Relaxed structures: Ca3Mg2Cu2P4

One point defect at a time was put into Ca3Mg2Cu2P4: Ca-on-Mg antisite; Cu-on-P antisite (7-fold site); Cu vacancy. The perfect cell has 33 atoms. Its lattice was held, and the atoms relaxed.

A neutral Ca-on-Mg antisite in Ca3Mg2Cu2P4 (P-3m1), 33-atom cell, relaxed in r2SCAN (VASP):
{"group": "P31m", "cell": {"a": 7.109, "c": 14.84}, "sites": [["Ca", "1a", 0, 0, 0.4369], ["Ca", "3c", 0, 0.3331, 0.9997], ["Ca", "3c", 0, 0.3333, 0.259], ["Ca", "3c", 0, 0.3334, 0.7406], ["Cu", "1a", 0, 0, 0.8692], ["Cu", "2b", "1/3", "2/3", 0.8696], ["Cu", "3c", 0, 0.6663, 0.1297], ["Mg", "2b", "1/3", "2/3", 0.4367], ["Mg", "3c", 0, 0.6616, 0.5658], ["P", "1a", 0, 0, 0.1304], ["P", "1a", 0, 0, 0.6233], ["P", "2b", "1/3", "2/3", 0.1288], ["P", "2b", "1/3", "2/3", 0.6193], ["P", "3c", 0, 0.6491, 0.379], ["P", "3c", 0, 0.6664, 0.8699]]}

A neutral Ca-on-Mg antisite in Ca3Mg2Cu2P4 (P-3m1), 33-atom cell, relaxed in PBEsol (Quantum ESPRESSO):
{"group": "P31m", "cell": {"a": 7.06, "c": 14.633}, "sites": [["Ca", "1a", 0, 0, 0.4372], ["Ca", "3c", 0, 0.3329, 0.2581], ["Ca", "3c", 0, 0.333, 0.9997], ["Ca", "3c", 0, 0.3335, 0.7415], ["Cu", "1a", 0, 0, 0.869], ["Cu", "2b", "1/3", "2/3", 0.8695], ["Cu", "3c", 0, 0.6663, 0.1297], ["Mg", "2b", "1/3", "2/3", 0.4364], ["Mg", "3c", 0, 0.6616, 0.5662], ["P", "1a", 0, 0, 0.1296], ["P", "1a", 0, 0, 0.6256], ["P", "2b", "1/3", "2/3", 0.1283], ["P", "2b", "1/3", "2/3", 0.6224], ["P", "3c", 0, 0.6512, 0.3763], ["P", "3c", 0, 0.6664, 0.8704]]}

A neutral Cu-on-P antisite (7-fold site) in Ca3Mg2Cu2P4 (P-3m1), 33-atom cell, relaxed in r2SCAN (VASP):
{"group": "P31m", "cell": {"a": 7.109, "c": 14.84}, "sites": [["Ca", "3c", 0, 0.3232, 0.9997], ["Ca", "3c", 0, 0.3334, 0.2592], ["Ca", "3c", 0, 0.3627, 0.7444], ["Cu", "1a", 0, 0, 0.6578], ["Cu", "1a", 0, 0, 0.8296], ["Cu", "2b", "1/3", "2/3", 0.8749], ["Cu", "3c", 0, 0.6645, 0.1303], ["Mg", "1a", 0, 0, 0.4294], ["Mg", "2b", "1/3", "2/3", 0.4352], ["Mg", "3c", 0, 0.6841, 0.5592], ["P", "1a", 0, 0, 0.132], ["P", "2b", "1/3", "2/3", 0.1311], ["P", "2b", "1/3", "2/3", 0.6137], ["P", "3c", 0, 0.6658, 0.3811], ["P", "3c", 0, 0.6667, 0.8731]]}

A neutral Cu-on-P antisite (7-fold site) in Ca3Mg2Cu2P4 (P-3m1), 33-atom cell, relaxed in PBEsol (Quantum ESPRESSO):
{"group": "P31m", "cell": {"a": 7.06, "c": 14.633}, "sites": [["Ca", "3c", 0, 0.3238, 0.9992], ["Ca", "3c", 0, 0.3336, 0.2595], ["Ca", "3c", 0, 0.3632, 0.7432], ["Cu", "1a", 0, 0, 0.6614], ["Cu", "1a", 0, 0, 0.8356], ["Cu", "2b", "1/3", "2/3", 0.8745], ["Cu", "3c", 0, 0.6649, 0.1302], ["Mg", "1a", 0, 0, 0.4278], ["Mg", "2b", "1/3", "2/3", 0.4358], ["Mg", "3c", 0, 0.6883, 0.5611], ["P", "1a", 0, 0, 0.1314], ["P", "2b", "1/3", "2/3", 0.1299], ["P", "2b", "1/3", "2/3", 0.6154], ["P", "3c", 0, 0.6655, 0.3779], ["P", "3c", 0, 0.6677, 0.8732]]}

A neutral Cu vacancy in Ca3Mg2Cu2P4 (P-3m1), 33-atom cell, spin-polarized, relaxed in r2SCAN (VASP):
{"group": "P31m", "cell": {"a": 7.109, "c": 14.84}, "sites": [["Ca", "3c", 0, 0.3216, 0.9945], ["Ca", "3c", 0, 0.3224, 0.7409], ["Ca", "3c", 0, 0.3339, 0.263], ["Cu", "2b", "1/3", "2/3", 0.8675], ["Cu", "3c", 0, 0.6645, 0.1292], ["Mg", "1a", 0, 0, 0.4384], ["Mg", "2b", "1/3", "2/3", 0.4388], ["Mg", "3c", 0, 0.6646, 0.5648], ["P", "1a", 0, 0, 0.1298], ["P", "1a", 0, 0, 0.6171], ["P", "2b", "1/3", "2/3", 0.1306], ["P", "2b", "1/3", "2/3", 0.6188], ["P", "3c", 0, 0.65, 0.869], ["P", "3c", 0, 0.6667, 0.3835]]}

A neutral Cu vacancy in Ca3Mg2Cu2P4 (P-3m1), 33-atom cell, spin-polarized, relaxed in PBEsol (Quantum ESPRESSO):
{"group": "P31m", "cell": {"a": 7.06, "c": 14.633}, "sites": [["Ca", "3c", 0, 0.3218, 0.9947], ["Ca", "3c", 0, 0.3219, 0.742], ["Ca", "3c", 0, 0.3339, 0.2619], ["Cu", "2b", "1/3", "2/3", 0.8675], ["Cu", "3c", 0, 0.6647, 0.1286], ["Mg", "1a", 0, 0, 0.4379], ["Mg", "2b", "1/3", "2/3", 0.4384], ["Mg", "3c", 0, 0.6644, 0.5654], ["P", "1a", 0, 0, 0.1296], ["P", "1a", 0, 0, 0.6194], ["P", "2b", "1/3", "2/3", 0.1298], ["P", "2b", "1/3", "2/3", 0.6222], ["P", "3c", 0, 0.6512, 0.8696], ["P", "3c", 0, 0.6666, 0.3807]]}
